Relaxed point defects in MoS (P63/m)

Each is one defect in a periodic cell, named by the atoms that it adds and removes. Nearby atoms may have rearranged, and its site needn't be the most stable one. Unless it was free, the lattice is the bulk crystal's, which may come from another functional.

One S vacancy (Mo36S35), relaxed in r2SCAN+D4:
71
Lattice="8.1117 0 -8.6471 -4.0558 7.0249 -8.6471 4.0558 7.0249 8.6471" pbc="T T T"
Mo 5.501 7.403 -14.039
Mo 5.152 5.9 -11.885
Mo 2.532 6.64 -11.894
Mo 4.46 8.567 -11.889
S 6.035 4.992 -9.735
Mo 3.616 5.513 -9.72
S 1.261 6.33 -9.726
Mo 5.546 7.431 -9.73
Mo 2.926 8.155 -9.724
S 4.79 9.792 -9.736
Mo 8.509 1.593 -7.57
S 6.131 2.036 -7.572
S 3.282 4.277 -7.568
Mo -2.94 5.824 -7.566
Mo 5.148 5.918 -7.565
Mo 2.515 6.633 -7.564
S 6.799 7.765 -7.579
Mo 4.447 8.56 -7.564
S 2.014 9.059 -7.567
S 7.36 11.311 -7.566
Mo 6.643 13.669 -7.569
Mo 6.985 1.125 -5.392
S 8.908 2.749 -5.441
S 0.739 2.753 -5.401
S -2.036 5.01 -5.432
S 6.045 5 -5.408
Mo 3.624 5.511 -5.41
S 1.266 6.325 -5.411
S 9.393 6.298 -5.401
Mo 5.566 7.438 -5.411
Mo 2.929 8.154 -5.403
S 4.799 9.789 -5.405
S 1.995 12.008 -5.4
Mo 7.67 12.527 -5.387
S 5.335 13.343 -5.422
Mo 0.409 1.53 -3.25
S -1.317 7.743 -3.278
S 2.745 0.714 -3.21
S 6.1 2.05 -3.248
S 3.283 4.276 -3.249
Mo 5.152 5.913 -3.249
Mo 2.516 6.626 -3.245
S 6.805 7.75 -3.247
Mo 4.456 8.549 -3.242
S 2.037 9.062 -3.237
S 10.157 9.058 -3.249
S -0.762 11.29 -3.245
S 7.334 11.304 -3.24
Mo 1.111 12.914 -3.249
Mo 1.45 0.375 -1.096
S 0.796 2.746 -1.053
S 6.054 4.993 -1.092
Mo 3.635 5.505 -1.085
S 1.281 6.301 -1.085
S 9.396 6.309 -1.07
Mo 5.574 7.428 -1.08
Mo 2.936 8.14 -1.081
Mo 11.043 8.142 -1.101
S 4.804 9.778 -1.08
Mo -0.434 12.521 -1.099
S 2.027 12.033 -1.048
S 3.294 4.253 1.076
Mo 5.165 5.893 1.073
Mo 2.517 6.609 1.076
S 6.812 7.739 1.087
Mo 4.459 8.537 1.076
S 2.036 9.047 1.081
Mo 3.634 5.501 3.233
Mo 5.558 7.419 3.241
Mo 2.934 8.135 3.233
Mo 2.541 6.623 5.404
